Relaxed structures: amorphous Ti42Zr32Pt26

A learned potential made each cell by melting and quenching, and DFT then relaxed it at 0 K.

A cell of the glass, with its volume free (26 Pt, 42 Ti and 32 Zr atoms), relaxed in r2SCAN:
100
Lattice="12.2906 0 0 0 12.2906 0 0 0 12.2906" pbc="T T T"
Ti 7.868 7.264 0.053
Zr 11.596 10.913 0.098
Ti 0.49 8.469 0.705
Zr 6.998 4.559 0.846
Ti 10.473 5.912 0.768
Ti 2.443 6.75 1.015
Ti 9.76 3.034 1.117
Pt 6.299 9.24 1.051
Zr 7.462 1.406 1.16
Ti 2.561 1.611 1.235
Zr 4.665 12.085 1.177
Ti 3.698 9.154 1.261
Zr 3.924 4.475 1.401
Zr 0.578 4.065 1.586
Zr 9.826 8.777 1.585
Pt 9.67 12.048 1.61
Pt 5.124 2.322 2.331
Zr 11.903 1.05 2.351
Pt 0.033 6.533 2.412
Ti 7.539 11.053 2.388
Pt 8.41 6.025 2.52
Zr 1.792 11.016 2.477
Zr 5.417 6.8 2.803
Ti 10.379 4.146 3.315
Pt 2.297 3.219 3.535
Ti 7.618 3.477 3.503
Ti 2.621 5.763 3.64
Ti 7.682 8.588 3.589
Zr 4.984 10.465 3.643
Pt 3.195 8.354 3.687
Ti 0.651 8.637 3.71
Zr 10.354 10.369 3.887
Ti 6.24 0.925 4.205
Zr 9.378 1.226 4.172
Zr 10.228 7.115 4.156
Zr 3.079 0.808 4.289
Ti 4.942 3.86 4.442
Ti 0.091 2.494 4.649
Ti 0.069 5.351 4.896
Ti 0.228 11.894 4.999
Ti 7.427 10.851 5.185
Zr 7.347 6.078 5.253
Pt 4.394 6.293 5.609
Ti 5.663 8.605 5.598
Zr 2.419 10.297 5.789
Ti 9.729 4.004 5.914
Ti 2.047 7.283 5.858
Pt 7.26 3.322 6.009
Zr 2.464 3.957 6.302
Zr 11.751 8.711 6.372
Pt 9.752 11.041 6.435
Ti 4.949 11.666 6.417
Ti 8.555 8.564 6.471
Pt 4.757 2.085 6.57
Zr 7.634 0.821 6.792
Pt 9.932 6.514 6.795
Pt 12.034 3.465 6.928
Zr 11.129 0.964 7.239
Zr 2.115 0.966 7.314
Ti 5.388 4.665 7.259
Pt 0.631 5.986 7.552
Pt 0.353 11.017 7.674
Pt 6.291 7.138 7.822
Pt 1.759 8.486 8.149
Ti 8.087 4.915 8.22
Zr 4.383 9.132 8.152
Zr 7.117 10.341 8.354
Zr 3.153 6.052 8.516
Ti 9.535 2.73 8.659
Pt 4.787 0.216 8.832
Ti 6.403 2.613 8.777
Ti 10.789 5.123 8.753
Ti 3.663 3.079 8.936
Pt 11.217 7.694 8.94
Pt 8.824 0.233 9.083
Ti 0.824 3.166 9.123
Zr 10.276 10.254 9.073
Ti 2.573 10.946 9.17
Ti 8.505 7.62 9.339
Ti 0.354 0.178 9.945
Zr 6.023 5.339 10.12
Pt 6.164 8.362 10.346
Pt 0.392 9.559 10.341
Ti 6.735 0.381 10.523
Ti 3.015 0.78 10.692
Pt 9.15 5.315 10.839
Zr 0.485 6.184 10.838
Ti 8.075 2.95 10.932
Zr 2.822 8.399 10.861
Ti 4.947 10.496 10.955
Pt 3.374 5.467 11.079
Ti 11.222 3.645 11.191
Zr 10.002 0.854 11.317
Ti 2.104 3.367 11.405
Ti 10.406 8.224 11.357
Zr 8.158 10.193 11.493
Zr 5.043 2.519 11.577
Pt 2.218 10.936 12.009
Pt 0.355 1.645 12.079
Ti 5.062 7.046 12.241

A cell of the glass, with its volume free (26 Pt, 42 Ti and 32 Zr atoms), relaxed in r2SCAN:
100
Lattice="12.2873 0 0 0 12.2873 0 0 0 12.2873" pbc="T T T"
Ti 9.029 10.723 0.001
Zr 7.187 3.719 0.348
Zr 10.32 4.765 0.542
Ti 2.893 6.582 0.532
Ti 2.026 9.225 0.545
Ti 3.754 11.139 0.521
Pt 10.779 0.253 0.633
Ti 9.871 7.963 0.569
Ti 1.209 12.184 0.731
Ti 0.114 7.007 0.782
Ti 7.557 0.728 0.892
Ti 12.272 2.654 1.243
Pt 2.695 3.58 1.489
Zr 4.994 8.569 1.545
Zr 4.59 1.579 1.564
Zr 7.819 6.242 1.971
Pt 11.939 10.201 2.073
Ti 9.383 2.43 2.159
Ti 7.71 9.341 2.172
Ti 4.651 5.59 2.381
Zr 5.844 11.253 2.803
Pt 6.2 3.572 2.865
Zr 1.177 5.236 2.859
Pt 2.796 7.602 3.009
Zr 9.206 11.608 3.013
Zr 2.527 10.604 3.078
Zr 11.746 0.533 3.168
Ti 10.631 5.915 3.191
Ti 0.407 8.111 3.34
Ti 1.754 2.101 3.518
Ti 7.127 1.338 3.641
Zr 9.952 8.634 3.552
Ti 11.43 3.257 3.863
Pt 6.733 7.736 3.905
Ti 3.791 3.843 4.093
Zr 8.404 4.072 4.508
Zr 4.334 1.115 4.59
Ti 5.933 5.48 5.019
Zr 4.442 8.713 4.985
Ti 12.188 10.427 4.961
Pt 1.834 12.22 5.038
Ti 9.593 1.646 5.143
Ti 8.792 6.726 5.329
Pt 1.074 4.237 5.42
Zr 7.715 9.854 5.354
Ti 2.907 6.19 5.45
Pt 5.291 11.162 5.483
Ti 11.991 6.596 5.57
Ti 1.575 8.583 5.793
Pt 10.133 11.52 5.797
Pt 5.898 3.099 5.929
Zr 0.019 1.39 6.177
Ti 7.19 0.454 6.501
Zr 10.711 4.173 6.54
Ti 10.493 8.782 6.583
Zr 2.984 2.79 6.686
Pt 5.891 7.307 6.798
Zr 2.871 10.906 7.073
Pt 8.356 2.605 7.278
Pt 4.814 0.7 7.531
Ti 4.504 5.17 7.655
Zr 7.751 5.192 7.686
Ti 8.908 10.79 7.938
Pt 10.341 6.596 7.978
Zr 3.292 7.947 7.983
Ti 8.053 8.183 7.978
Ti 11.942 11.155 8.035
Zr 1.278 5.606 8.132
Zr 5.898 10.269 8.103
Ti 10.227 1.329 8.248
Ti 0.392 8.592 8.293
Pt 0.485 3.04 8.415
Pt 1.931 0.672 8.492
Ti 5.901 2.694 8.47
Ti 3.055 3.174 9.444
Ti 5.917 7.23 9.505
Ti 10.233 8.814 9.547
Zr 10.723 4.277 9.586
Zr 7.584 0.504 9.766
Pt 5.886 4.715 9.938
Zr 4.243 0.085 10.073
Pt 8.251 3.391 10.065
Pt 3.446 5.969 10.12
Ti 7.694 9.778 10.145
Pt 10.154 11.729 10.08
Zr 1.83 10.625 10.164
Zr 0.141 1.219 10.448
Zr 8.397 6.274 10.723
Pt 11.322 6.721 10.692
Ti 1.453 7.632 10.664
Zr 4.234 8.966 10.845
Pt 5.699 1.933 11.297
Zr 1.195 4.482 11.428
Ti 9.73 2.066 11.618
Zr 11.774 9.96 11.637
Pt 2.569 1.662 11.723
Ti 4.216 4.079 11.873
Pt 7.283 8.387 12.119
Ti 6.143 11.057 12.052
Pt 5.575 6.259 12.25

A cell of the glass, with its volume free (26 Pt, 42 Ti and 32 Zr atoms), relaxed in r2SCAN:
100
Lattice="12.3066 0 0 0 12.3066 0 0 0 12.3066" pbc="T T T"
Pt 9.343 11.576 0.01
Zr 5.598 2.479 0.13
Ti 10.915 8.123 0.468
Zr 2.53 1.492 0.588
Zr 3.311 5.027 0.556
Ti 2.733 10.503 0.686
Ti 6.965 9.433 0.828
Zr 6.181 6.24 0.963
Pt 4.571 8.432 1.137
Ti 5.166 11.809 1.1
Ti 0.691 3.657 1.176
Zr 8.409 3.976 1.216
Zr 11.85 10.693 1.401
Ti 7.835 0.757 1.643
Zr 1.642 7.889 1.848
Zr 11.245 5.828 2.117
Pt 10.652 3.057 2.211
Ti 8.784 7.332 2.288
Pt 10.283 0.273 2.52
Ti 5.658 3.994 2.53
Zr 9.111 10.123 2.845
Ti 3.013 3.149 2.881
Pt 1.72 5.428 2.952
Pt 3.374 12.234 3.033
Zr 0.836 0.891 3.08
Pt 6.55 11.133 3.231
Ti 3.943 9.684 3.254
Ti 5.571 1.356 3.351
Ti 11.395 8.428 3.444
Ti 6.623 8.577 3.388
Ti 4.251 6.295 3.494
Pt 1.353 10.159 3.463
Pt 7.245 5.759 3.593
Ti 7.908 2.86 3.951
Ti 0.094 3.594 4.072
Ti 10.617 1.746 4.533
Ti 8.231 0.195 4.76
Zr 9.659 5.073 4.818
Zr 11.388 11.123 4.819
Pt 5.001 3.813 4.903
Ti 0.078 6.189 4.956
Zr 2.321 7.93 4.961
Ti 3.373 1.613 5.139
Ti 9.145 8.058 5.118
Ti 5.13 11.635 5.312
Ti 2.258 4.309 5.523
Ti 6.375 7.086 5.602
Pt 4.69 9.173 5.732
Ti 2.317 11.284 5.677
Ti 0.728 1.525 6.096
Ti 7.264 9.776 6.066
Pt 4.071 6.112 6.292
Zr 6.204 1.786 6.406
Ti 9.142 2.736 6.384
Ti 7.129 4.522 6.354
Ti 11.763 3.949 6.675
Pt 10.872 6.814 6.974
Zr 0.298 8.907 6.975
Ti 1.702 6.255 7.243
Zr 10.487 0.44 7.281
Pt 7.721 12.009 7.272
Pt 0.562 11.525 7.595
Zr 9.841 9.873 7.664
Zr 3.295 1.125 7.818
Ti 4.296 3.971 7.754
Zr 8.181 7.438 7.878
Ti 9.571 4.879 8.007
Pt 1.615 3.498 8.153
Zr 4.317 8.143 8.217
Pt 6.077 5.833 8.314
Zr 5.159 11.401 8.252
Pt 8.078 2.336 8.616
Pt 7.105 9.726 8.866
Ti 12.201 5.344 9.084
Pt 1.494 7.756 9.308
Ti 5.738 2.012 9.449
Zr 10.723 2.709 9.405
Zr 2.284 10.427 9.526
Zr 0.927 1.169 9.611
Ti 2.839 5.529 9.715
Ti 8.957 12.301 9.668
Zr 11 7.669 9.767
Zr 11.455 10.79 10.113
Ti 3.311 2.883 10.288
Zr 7.716 4.469 10.322
Zr 6.309 7.333 10.561
Pt 5.037 4.754 10.736
Ti 3.997 0.331 10.931
Zr 8.782 9.412 10.853
Zr 5.03 9.967 10.884
Pt 0.909 3.692 10.985
Ti 6.817 12.156 11.291
Ti 3.219 7.794 11.365
Pt 8.427 2.06 11.518
Zr 10.611 4.911 11.563
Pt 0.795 9.04 11.679
Pt 1.05 11.877 11.742
Ti 0.766 6.312 11.777
Pt 8.647 6.755 12.032
Zr 11.162 1.362 12.291

A cell of the glass, with its volume free (26 Pt, 42 Ti and 32 Zr atoms), relaxed in r2SCAN:
100
Lattice="12.2835 0 0 0 12.2835 0 0 0 12.2835" pbc="T T T"
Pt 7.124 2.541 0.001
Pt 7.957 7.781 0.004
Pt 0.355 4.37 0.314
Ti 7.357 5.258 0.626
Zr 6.078 0.118 0.865
Pt 3.188 11.196 0.876
Ti 0.506 12.21 0.949
Ti 0.858 6.991 1.266
Zr 9.617 0.272 1.372
Pt 4.563 2.52 1.499
Zr 9.502 3.628 1.506
Ti 4.907 5.073 1.63
Pt 11.177 10.253 1.678
Ti 7.73 9.946 1.837
Ti 6.031 7.662 2.01
Zr 12.003 2.329 2.2
Zr 2.279 4.335 2.159
Pt 3.423 7.205 2.168
Zr 1.569 9.634 2.377
Zr 9.21 7.048 2.524
Ti 4.874 10.32 2.62
Zr 2.548 0.976 2.83
Zr 6.991 2.559 2.938
Pt 7.018 5.196 3.227
Ti 11.732 5.191 3.205
Pt 11.77 7.85 3.264
Pt 5.055 0.68 3.834
Pt 9.521 1.582 3.799
Zr 11.877 12.068 3.809
Zr 7.54 11.872 3.885
Zr 9.83 9.696 4.154
Pt 1.312 2.947 4.312
Ti 4.995 6.308 4.366
Ti 3.617 8.641 4.375
Ti 6.772 9.204 4.445
Zr 4.262 3.462 4.486
Zr 9.214 4.413 4.634
Zr 1.805 6.234 4.556
Ti 2.4 11.088 4.695
Ti 7.85 7.039 5.081
Ti 0.695 8.943 5.252
Ti 11.167 2.3 5.806
Zr 4.921 10.771 5.813
Pt 12 4.661 5.867
Zr 10.801 6.972 5.866
Ti 1.054 0.887 6.223
Pt 3.499 1.135 6.179
Zr 6.14 1.786 6.208
Ti 6.509 4.785 6.172
Pt 11.915 10.972 6.327
Zr 9.468 12.11 6.306
Pt 8.66 2.517 6.448
Pt 3.806 5.773 6.612
Ti 5.697 7.73 6.683
Zr 2.112 3.747 6.858
Ti 2.687 8.051 6.907
Pt 9.58 9.144 7.045
Ti 7.229 10.085 7.243
Ti 8.205 6.853 7.529
Ti 9.95 4.581 7.726
Zr 2.202 10.975 7.818
Ti 0.632 6.101 7.983
Ti 4.582 3.577 8.175
Ti 4.821 12.231 8.152
Pt 7.556 0.445 8.259
Ti 0.092 2.712 8.395
Zr 11.983 9.064 8.406
Ti 9.898 1.868 8.7
Ti 11.786 12.248 8.654
Zr 7.292 3.371 8.79
Pt 5.819 5.993 8.791
Ti 2.695 1.537 8.938
Zr 4.901 9.028 9.084
Ti 9.37 10.775 9.107
Ti 10.227 7.031 9.236
Ti 3.302 6.255 9.331
Pt 2.236 8.696 9.428
Ti 7.752 8.634 9.703
Pt 11.339 4.564 9.862
Ti 1.833 4.14 10.044
Ti 6.564 11.162 9.993
Ti 7.86 5.942 10.248
Ti 5.373 1.483 10.281
Pt 1.151 0.311 10.571
Zr 3.68 11.4 10.629
Zr 0.513 6.886 10.714
Ti 8.454 0.894 10.841
Ti 9.101 3.614 10.829
Zr 5.031 4.045 11.108
Pt 10.848 11.595 11.1
Zr 11.462 2.095 11.382
Zr 0.888 9.99 11.407
Ti 5.389 6.819 11.546
Zr 10.384 8.834 11.718
Pt 8.301 10.678 11.73
Pt 2.856 5.708 11.967
Zr 2.444 2.091 12.1
Ti 5.775 9.549 12.087
Ti 3.233 8.459 12.167
Zr 10.368 5.864 12.272

A cell of the glass, with its volume free (26 Pt, 42 Ti and 32 Zr atoms), relaxed in r2SCAN:
100
Lattice="12.2913 0 0 0 12.2913 0 0 0 12.2913" pbc="T T T"
Pt 2.568 6.497 0.031
Zr 2.783 9.353 0.015
Zr 5.752 2.802 0.122
Pt 7.924 7.476 0.159
Zr 7.242 12.098 0.233
Pt 10.095 9.464 0.545
Pt 2.955 2.363 0.666
Ti 0.153 10.865 0.737
Ti 0.218 8.005 0.78
Ti 10.544 3.906 0.897
Ti 10.153 6.628 1.019
Ti 7.464 5.059 1.31
Pt 2.385 12.047 1.557
Ti 1.294 4.478 1.706
Zr 12.177 1.419 1.796
Ti 7.831 9.559 1.831
Pt 4.907 0.921 1.906
Zr 4.849 10.444 1.985
Ti 5.781 7.575 2.179
Zr 4.423 4.754 2.257
Zr 8.178 2.191 2.378
Zr 2.729 7.24 2.627
Zr 9.837 11.752 2.689
Ti 1.774 9.831 2.763
Pt 9.396 4.605 3.048
Zr 11.152 8.986 3.062
Pt 6.943 11.777 3.132
Ti 11.898 6.283 3.216
Zr 2.554 2.309 3.422
Zr 8.42 7.223 3.377
Pt 0.484 11.724 3.664
Zr 11.725 3.487 4.096
Ti 3.304 11.943 4.138
Zr 5.64 1.779 4.334
Ti 1.998 5.102 4.268
Zr 6.824 4.73 4.501
Pt 3.801 9.357 4.455
Ti 6.38 9.459 4.455
Ti 4.878 6.824 4.646
Pt 10.6 1.101 4.668
Pt 8.889 9.71 4.668
Zr 1.096 8.13 5.208
Ti 8.231 12.213 5.202
Pt 4.232 4.043 5.334
Ti 9.681 5.475 5.395
Ti 0.777 1.018 5.697
Zr 8.737 2.814 5.698
Zr 11.268 10.686 5.713
Ti 10.378 7.965 5.878
Pt 12.183 5.839 5.992
Ti 7.493 7.308 6.134
Ti 3.449 1.373 6.235
Pt 1.547 3.427 6.217
Ti 5.342 11.669 6.253
Ti 2.869 6.3 6.573
Zr 2.265 10.789 6.583
Zr 4.97 8.641 6.964
Ti 5.435 5.667 7.183
Ti 10.231 0.736 7.267
Zr 5.898 2.501 7.331
Zr 7.825 10.024 7.301
Zr 11.383 3.39 7.364
Pt 7.804 4.897 7.519
Pt 7.672 0.475 7.615
Ti 3.439 3.951 8.033
Pt 2.358 8.434 8.001
Ti 12.164 8.87 8.062
Ti 9.9 6.136 8.168
Pt 12.165 11.682 8.183
Ti 1.766 1.108 8.386
Pt 9.659 8.67 8.538
Pt 4.026 11.919 8.453
Zr 0.645 5.831 8.564
Zr 8.785 2.786 8.893
Zr 7.119 7.394 9.263
Pt 1.377 3.343 9.481
Zr 3.557 6.409 9.482
Ti 6.394 11.356 9.583
Ti 1.943 10.803 9.712
Ti 4.152 1.986 9.767
Ti 5.733 4.325 9.789
Zr 4.471 9.29 9.837
Ti 9.034 12.132 9.874
Zr 11.4 1.406 10.041
Pt 10.907 4.237 10.068
Pt 6.655 1.511 10.186
Ti 1.064 8.174 10.391
Ti 11.408 10.366 10.352
Ti 10.614 7.574 10.711
Zr 8.58 5.232 10.933
Ti 8.426 9.698 10.863
Ti 3.137 4.191 11.292
Ti 1.503 0.729 11.448
Ti 0.268 5.694 11.545
Zr 4.174 12.04 11.562
Ti 8.74 2.218 11.772
Zr 5.332 6.484 11.889
Pt 0.401 3.078 11.991
Pt 5.992 9.465 12.009
Ti 10.192 12.095 12.216

A cell of the glass, with its volume free (26 Pt, 42 Ti and 32 Zr atoms), relaxed in r2SCAN:
100
Lattice="12.2928 0 0 0 12.2928 0 0 0 12.2928" pbc="T T T"
Ti 5.498 0.783 0.306
Ti 0.46 5.648 0.341
Ti 10.368 6.825 0.38
Pt 10.959 3.734 0.503
Pt 1.498 11.271 0.496
Pt 4.062 2.965 0.635
Zr 1.17 8.505 0.578
Pt 11.129 10.339 0.79
Zr 4.182 10.499 0.844
Ti 11.639 0.687 0.869
Zr 8.471 12.142 1.045
Ti 8.599 4.69 1.066
Ti 8.809 9.084 1.093
Zr 5.608 5.21 1.209
Pt 3.494 7.327 1.49
Ti 5.833 8.26 1.723
Ti 7.022 2.438 1.802
Zr 2.703 0.997 2.046
Zr 2.429 4.61 2.298
Pt 0.358 2.795 2.369
Ti 11.72 5.321 2.688
Ti 7.616 6.887 2.709
Ti 11.211 8.133 2.655
Pt 5.52 0.205 2.759
Zr 9.848 2.474 2.839
Ti 7.114 10.301 2.997
Zr 0.952 10.527 3.021
Zr 10.102 11.193 3.197
Ti 7.206 4.351 3.619
Zr 1.783 7.337 3.589
Zr 4.609 3.215 3.691
Pt 12.237 0.591 3.776
Ti 4.754 6.268 3.801
Zr 4.136 9.679 3.785
Ti 7.781 0.707 4.101
Ti 9.598 5.761 4.142
Pt 9.091 8.579 4.059
Pt 2.084 2.313 4.433
Ti 3.898 0.361 4.752
Ti 11.646 3.732 4.998
Ti 11.854 6.683 5.185
Ti 6.333 8.511 5.269
Pt 5.996 11.277 5.321
Ti 2.28 4.87 5.405
Pt 1.867 9.437 5.388
Zr 11.414 9.622 5.547
Pt 7.379 6.066 5.641
Ti 8.509 10.679 5.578
Zr 10.429 0.7 5.74
Ti 5.944 1.969 5.74
Zr 8.538 3.198 5.849
Pt 4.068 7.243 6.043
Zr 1.426 12.16 6.078
Ti 5.279 4.754 6.223
Zr 8.959 7.943 6.742
Ti 3.49 2.549 6.769
Pt 0.736 2.578 6.79
Pt 10.147 5.315 6.922
Ti 1.662 7.278 6.937
Zr 3.852 9.851 7.156
Ti 5.006 0.145 7.403
Zr 7.913 0.576 7.531
Ti 0.296 4.966 7.595
Pt 6.914 10.123 7.7
Ti 11.42 7.663 7.89
Pt 12.034 0.246 8.115
Zr 10.607 2.654 8.202
Zr 6.037 7.574 8.199
Zr 9.992 10.647 8.187
Ti 5.818 2.883 8.284
Ti 3.149 5.08 8.26
Zr 7.808 5.028 8.416
Zr 0.749 9.772 8.361
Ti 2.659 11.926 8.781
Pt 3.361 7.718 8.995
Ti 1.523 2.088 9.164
Pt 9.264 7.231 9.338
Pt 8.288 2.489 9.42
Pt 4.991 1.092 9.811
Pt 5.339 5.434 9.813
Zr 5.101 10.643 9.913
Zr 0.768 7.044 9.969
Ti 7.893 9.394 9.957
Pt 1.018 4.359 10.106
Zr 10.441 4.966 10.389
Ti 7.39 0.135 10.468
Ti 3.721 3.14 10.457
Ti 2.541 9.736 10.456
Ti 0.374 11.751 10.539
Pt 11.694 1.984 10.733
Ti 10.029 12.113 10.722
Zr 10.905 9.083 10.752
Zr 6.618 3.532 11.243
Zr 4.974 8.021 11.225
Ti 2.993 0.415 11.333
Zr 7.607 6.771 11.512
Zr 3.031 5.683 11.566
Ti 9.111 2.126 11.9
Ti 1.428 2.828 12.224
Pt 6.809 10.175 12.155
